Relaxed structures from a DFT study of the reaction O-H* + SiMe3Cl → O-SiMe3* + HCl (first ligand exchange) on α-cristobalite SiO2(101) with 4.9 single silanols per nm²

They can include metastable forms and reference structures, such as a clean host or a free molecule. Learned potentials proposed many of the starting structures, and made any amorphous part.

A slab (C3H24O64Si33), relaxed in r2SCAN+rVV10 with the first 40 atoms held:
124
Lattice="12.8567 0 0 -2.0524 12.6918 0 0 0 27.5" pbc="T T F"
H 7.08 2.814 6
H 3.353 5.987 6
H -0.375 9.16 6
H 8.755 12.333 6
H 1.73 0.184 6.474
H 10.859 3.357 6.474
H 7.132 6.53 6.474
H 3.405 9.703 6.474
O 5.86 1.102 7.332
O 2.133 4.275 7.332
O 11.262 7.448 7.332
O 7.535 10.621 7.332
Si 6.589 2.542 7.355
Si 2.862 5.715 7.355
Si -0.866 8.888 7.355
Si 8.264 12.061 7.355
Si 2.254 0.294 7.843
O 9.266 0.518 7.774
Si 11.383 3.467 7.843
O 5.539 3.691 7.774
Si 7.656 6.64 7.843
O 1.812 6.864 7.774
Si 3.929 9.813 7.843
O 10.942 10.037 7.774
O 0 2.816 7.898
O 9.129 5.989 7.898
O 5.402 9.162 7.898
O 1.675 12.335 7.898
Si 5.232 0.017 8.345
O 2.383 1.84 8.29
Si 1.505 3.19 8.345
O 11.512 5.013 8.29
Si 10.634 6.363 8.345
O 7.785 8.186 8.29
Si 6.907 9.536 8.345
O 4.058 11.358 8.29
O 7.806 2.577 8.414
O 4.078 5.75 8.414
O 0.351 8.923 8.414
O 9.48 12.096 8.414
Si 10.774 11.237 8.848
Si 9.108 1.719 8.853
O 10.408 2.677 8.864
Si 5.378 4.894 8.853
O 6.681 5.848 8.863
Si 1.65 8.065 8.853
O 2.952 9.02 8.864
O -0.775 12.188 8.866
O 5.255 0.63 9.84
O 1.525 3.821 9.83
O 10.667 7.009 9.821
O 6.93 10.182 9.821
O 10.526 10.654 10.332
O 8.935 1.15 10.354
O 5.193 4.334 10.358
O 1.459 7.489 10.351
O 9.223 5.327 11.219
O 5.475 8.518 11.231
Si 4.609 0.399 11.3
O 0.108 2.135 11.261
Si 0.871 3.563 11.278
Si 9.996 6.748 11.258
Si 6.265 9.934 11.265
O 1.736 11.696 11.291
O 3.618 1.633 11.631
O -0.154 4.763 11.625
O 8.964 7.94 11.598
O 5.252 11.138 11.613
Si 9.415 1.358 11.888
Si 5.683 4.549 11.888
Si 1.936 7.698 11.884
Si 11.05 10.824 11.851
O -0.341 10.17 11.988
O 10.885 0.74 12.137
O 7.153 3.931 12.122
O 3.411 7.09 12.123
O 9.536 2.924 12.266
O 5.799 6.114 12.272
O 2.043 9.259 12.278
O -1.659 12.382 12.252
O 5.768 0.4 12.429
Si 12.439 1.08 12.384
O 2.034 3.594 12.404
Si 8.701 4.299 12.365
O 11.155 6.766 12.388
Si 4.952 7.485 12.37
O 7.431 9.936 12.386
Si 1.169 10.618 12.36
Si 8.74 9.062 12.746
O 8.354 0.595 12.832
Si 3.375 2.765 12.763
O 4.637 3.772 12.845
Si -0.381 5.907 12.751
O 0.892 6.9 12.832
O 10.023 10.045 12.832
Si 5.059 12.252 12.781
O 8.919 5.002 13.822
O 5.142 8.189 13.831
O 1.267 11.274 13.821
O -0.179 1.728 13.86
H 0.733 1.704 14.18
O 3.038 2.082 14.203
H 9.812 4.934 14.185
O -0.732 5.223 14.188
H 6.043 8.186 14.183
O 8.397 8.337 14.163
H 4.846 10.579 14.237
O 4.903 11.54 14.227
H 8.724 7.44 14.29
H -0.278 4.407 14.418
H 3.636 1.399 14.523
H 1.297 8.396 15.125
H -1.267 10.066 15.175
H 2.878 9.136 15.372
Si 1.073 10.844 15.417
H -1.214 11.786 15.554
C 1.831 9.167 15.686
C -0.752 10.82 15.776
H 2.957 12.32 16.018
H 3.457 0.41 16.413
C 1.949 12.153 16.409
H 1.793 8.891 16.742
H -0.947 10.594 16.827
H 2.049 11.849 17.454

A slab (C3H24O64Si33), relaxed in r2SCAN+rVV10 with the first 40 atoms held:
124
Lattice="12.8567 0 0 -2.0524 12.6918 0 0 0 27.5" pbc="T T F"
H 7.08 2.814 6
H 3.353 5.987 6
H -0.375 9.16 6
H 8.755 12.333 6
H 1.73 0.184 6.474
H 10.859 3.357 6.474
H 7.132 6.53 6.474
H 3.405 9.703 6.474
O 5.86 1.102 7.332
O 2.133 4.275 7.332
O 11.262 7.448 7.332
O 7.535 10.621 7.332
Si 6.589 2.542 7.355
Si 2.862 5.715 7.355
Si -0.866 8.888 7.355
Si 8.264 12.061 7.355
Si 2.254 0.295 7.843
O 9.267 0.518 7.773
Si 11.383 3.467 7.843
O 5.539 3.691 7.773
Si 7.656 6.64 7.843
O 1.812 6.864 7.773
Si 3.929 9.813 7.843
O 10.941 10.037 7.773
O 0 2.816 7.898
O 9.129 5.989 7.898
O 5.402 9.162 7.898
O 1.675 12.335 7.898
Si 5.232 0.017 8.345
O 2.383 1.84 8.29
Si 1.505 3.19 8.345
O 11.512 5.013 8.29
Si 10.634 6.363 8.345
O 7.785 8.186 8.29
Si 6.907 9.536 8.345
O 4.058 11.358 8.29
O 7.806 2.577 8.414
O 4.078 5.75 8.414
O 0.351 8.923 8.414
O 9.481 12.096 8.414
Si 9.108 1.72 8.849
Si 10.776 11.239 8.844
O 10.408 2.677 8.863
Si 5.378 4.894 8.855
O 6.681 5.847 8.864
Si 1.647 8.065 8.851
O 2.953 9.017 8.865
O -0.772 12.188 8.865
O 1.547 3.838 9.82
O 10.648 7.007 9.824
O 6.946 10.16 9.831
O 5.266 0.608 9.85
O 8.94 1.136 10.346
O 1.418 7.498 10.344
O 10.534 10.663 10.33
O 5.188 4.333 10.358
O 0.165 2.106 11.208
Si 4.649 0.349 11.317
Si 0.903 3.546 11.264
O 9.246 5.333 11.269
Si 10.021 6.754 11.288
O 5.508 8.502 11.275
Si 6.312 9.907 11.288
O 1.821 11.623 11.33
O -0.151 4.709 11.63
O 5.296 11.119 11.627
O 3.634 1.558 11.66
O 9.005 7.949 11.664
Si 11.1 10.831 11.832
Si 9.465 1.352 11.863
Si 5.696 4.515 11.888
Si 1.948 7.639 11.866
O -0.301 10.149 11.933
O 3.43 7.017 11.985
O 10.936 0.727 12.085
O 7.168 3.888 12.077
O 9.568 2.914 12.242
O -1.588 12.387 12.244
Si 12.487 1.075 12.344
O 5.803 6.071 12.314
O 2.06 9.184 12.337
O 5.815 0.361 12.444
O 2.072 3.566 12.383
Si 8.705 4.275 12.376
O 11.216 6.759 12.378
Si 4.944 7.435 12.363
O 7.473 9.917 12.411
Si 1.199 10.556 12.38
O 8.433 0.57 12.834
Si 3.393 2.718 12.764
O 4.664 3.71 12.842
Si -0.358 5.857 12.757
O 0.948 6.809 12.829
Si 8.814 9.09 12.804
O 10.081 10.093 12.841
Si 5.125 12.247 12.775
O -0.164 1.759 13.81
O 8.832 4.905 13.864
O 5.109 8.045 13.86
O 1.234 11.21 13.851
H 4.848 8.96 14.012
H 0.732 1.71 14.172
O 3.043 2.038 14.205
H 9.72 5.074 14.202
O -0.712 5.167 14.187
O 4.964 11.508 14.22
H -0.402 4.266 14.329
O 8.699 8.473 14.292
H 3.522 1.232 14.422
H 7.996 7.84 14.459
H -0.946 9.065 14.678
H 5.689 11.618 14.838
H 0.639 8.32 14.923
H -1.349 12.08 15.245
C -0.052 9.074 15.307
Si 0.732 10.756 15.379
C -0.51 12.023 15.944
H 1.97 0.331 16.045
H 2.936 9.967 16.16
H -0.356 8.758 16.309
H 2.783 11.706 16.384
C 2.245 10.759 16.458
H -0.918 11.745 16.919
H 1.984 10.598 17.506
